Relaxed surfaces of TbNiZn (P-62m)

Miller indices refer to the conventional cell with roughly a = 7.0 Å, c = 3.8 Å. A slab's termination, or an adsorbate's site, needn't be the most stable one. Unless it was free, the lattice is the bulk crystal's, which may come from another functional.

A (11-21) slab (15 Ni, 15 Tb and 15 Zn atoms), relaxed in r2SCAN with the first 15 atoms held:
45
Lattice="7.925 0 0 -1.3304 7.8125 0 0 0 26.9126" pbc="T T F"
Tb 6.108 3.377 11.344
Tb 2.304 6.588 11.344
Ni 3.962 1.565 11.571
Ni 0.877 4.169 11.571
Ni 0 0 12.846
Zn 4.979 5.899 12.791
Tb 3.023 3.581 13.3
Zn 2.354 0.542 13.511
Zn 0.139 2.411 13.511
Tb 5.389 0.854 13.894
Tb -0.062 5.456 13.894
Ni 5.717 3.644 14.121
Ni 2.632 6.248 14.121
Zn 0.139 0.165 15.342
Ni 1.755 2.079 15.397
Zn 1.452 1.72 7.897
Ni 3.014 3.571 7.964
Tb 6.125 7.256 8.313
Zn 5.379 4.115 8.485
Zn 3.153 5.993 8.485
Tb 4.349 1.29 8.835
Tb 0.542 4.504 8.835
Ni 7.029 2.067 8.97
Ni 0.858 7.276 8.97
Ni 4.885 5.787 10.234
Zn 3.205 3.797 10.335
Tb 1.24 1.469 10.804
Zn 6.292 0.366 10.958
Zn -0.695 6.265 10.958
Tb 4.808 5.696 15.833
Zn 4.11 2.626 16.066
Zn 1.899 4.492 16.066
Tb 7.15 2.921 16.413
Tb 1.679 7.539 16.413
Ni 5.716 0.561 16.806
Ni -0.407 5.729 16.806
Zn 1.894 2.243 17.943
Ni 3.573 4.233 17.907
Tb 6.568 7.781 18.365
Zn 5.919 4.687 18.549
Zn 3.627 6.622 18.549
Tb 4.712 1.933 18.963
Ni 7.449 2.692 18.959
Tb 1.114 4.97 18.963
Ni 1.403 7.796 18.959

A (11-20) slab (9 Ni, 9 Tb and 9 Zn atoms), relaxed in r2SCAN with the first 9 atoms held:
27
Lattice="3.7291 0 0 0 12.1118 0 0 0 24.8824" pbc="T T F"
Zn 1.865 1.449 11.186
Zn 1.865 10.663 11.186
Ni 0 0 12.023
Ni 1.865 4.037 12.023
Ni 1.865 8.075 12.023
Tb 0 6.056 12.645
Tb 0 2.489 13.46
Tb 0 9.623 13.46
Zn 1.865 0 13.696
Zn 1.865 4.624 7.886
Zn 1.865 7.487 7.886
Ni 1.865 2.138 8.642
Ni 0 6.056 8.622
Ni 1.865 9.973 8.642
Tb 0 0 9.147
Tb 0 3.505 10.001
Tb 0 8.607 10.001
Zn 1.865 6.056 10.29
Zn 1.865 4.556 14.636
Zn 1.865 7.556 14.636
Ni 0 6.056 15.443
Ni 1.865 2.057 15.578
Ni 1.865 10.054 15.578
Tb 0 0 16.087
Tb 0 3.583 16.851
Zn 1.865 6.056 16.933
Tb 0 8.529 16.851

A (20-21) slab (15 Ni, 15 Tb and 15 Zn atoms), relaxed in r2SCAN with the first 16 atoms held:
45
Lattice="6.9928 0 0 3.4964 9.6072 0 0 0 26.3762" pbc="T T F"
Zn 1.673 1.447 11.634
Ni 3.496 5.615 12.418
Tb 4.933 8.038 12.391
Zn 6.156 0.534 12.759
Tb 4.119 2.895 12.81
Ni 6.993 2.895 12.81
Zn 6.156 5.256 12.86
Ni 3.496 0.175 13.201
Tb 8.43 7.359 13.228
Zn 1.673 4.342 13.985
Tb 1.437 1.326 14.742
Ni 3.496 8.51 14.768
Zn 6.156 3.429 15.11
Tb 4.119 5.79 15.16
Ni 6.993 5.79 15.16
Zn 6.156 8.151 15.211
Tb 5.034 2.294 7.799
Ni 7.214 9.434 7.944
Tb 7.64 6.657 8.081
Zn 2.627 4.337 8.187
Ni 3.438 6.619 8.272
Zn 9.64 8.96 8.265
Tb 1.49 1.511 8.572
Ni 7.137 3.873 8.6
Zn 5.215 8.14 9.163
Ni 3.509 2.71 9.958
Tb 4.971 5.114 10.036
Ni 3.571 9.592 10.439
Tb 4.126 0.018 10.482
Zn 6.181 2.355 10.514
Zn 9.615 7.226 10.451
Ni 7.007 6.892 10.734
Tb 8.408 4.47 10.935
Tb 4.97 0.68 15.533
Ni 3.504 3.089 15.651
Zn 8.7 7.235 16.442
Tb 8.442 4.241 17.036
Ni 6.987 1.809 17.216
Zn 6.142 6.461 17.367
Ni 7.011 8.778 17.396
Zn 2.632 1.466 17.495
Tb 4.159 8.736 17.524
Ni 3.658 6.014 17.685
Tb 4.993 3.599 17.818
Zn 5.103 0.618 18.426

A (10-10) slab (9 Ni, 9 Tb and 9 Zn atoms), relaxed in r2SCAN with the first 12 atoms held:
27
Lattice="3.7291 0 0 0 6.9928 0 0 0 32.978" pbc="T T F"
Zn 1.865 0.837 13.176
Ni 1.865 3.496 13.746
Tb 0 5.556 14.216
Tb 0 2.059 15.294
Ni 1.865 0 15.765
Zn 1.865 4.333 16.334
Zn 1.865 1.823 17.783
Ni 0 3.496 17.783
Tb 0 6.37 17.783
Zn 1.865 4.333 19.232
Ni 1.865 0 19.802
Tb 0 2.059 20.272
Ni 1.865 0.11 7.894
Tb 0 2.034 8.251
Tb 0 5.591 9.258
Ni 1.865 3.482 9.735
Zn 1.865 0.859 10.298
Ni 0 0.001 11.711
Tb 0 2.893 11.72
Zn 1.865 5.325 11.717
Tb 0 5.52 21.312
Ni 1.865 3.44 22
Zn 1.865 0.843 22.294
Zn 1.865 5.307 23.721
Ni 0 6.936 23.763
Tb 0 2.76 23.859
Zn 1.865 0.527 25.113
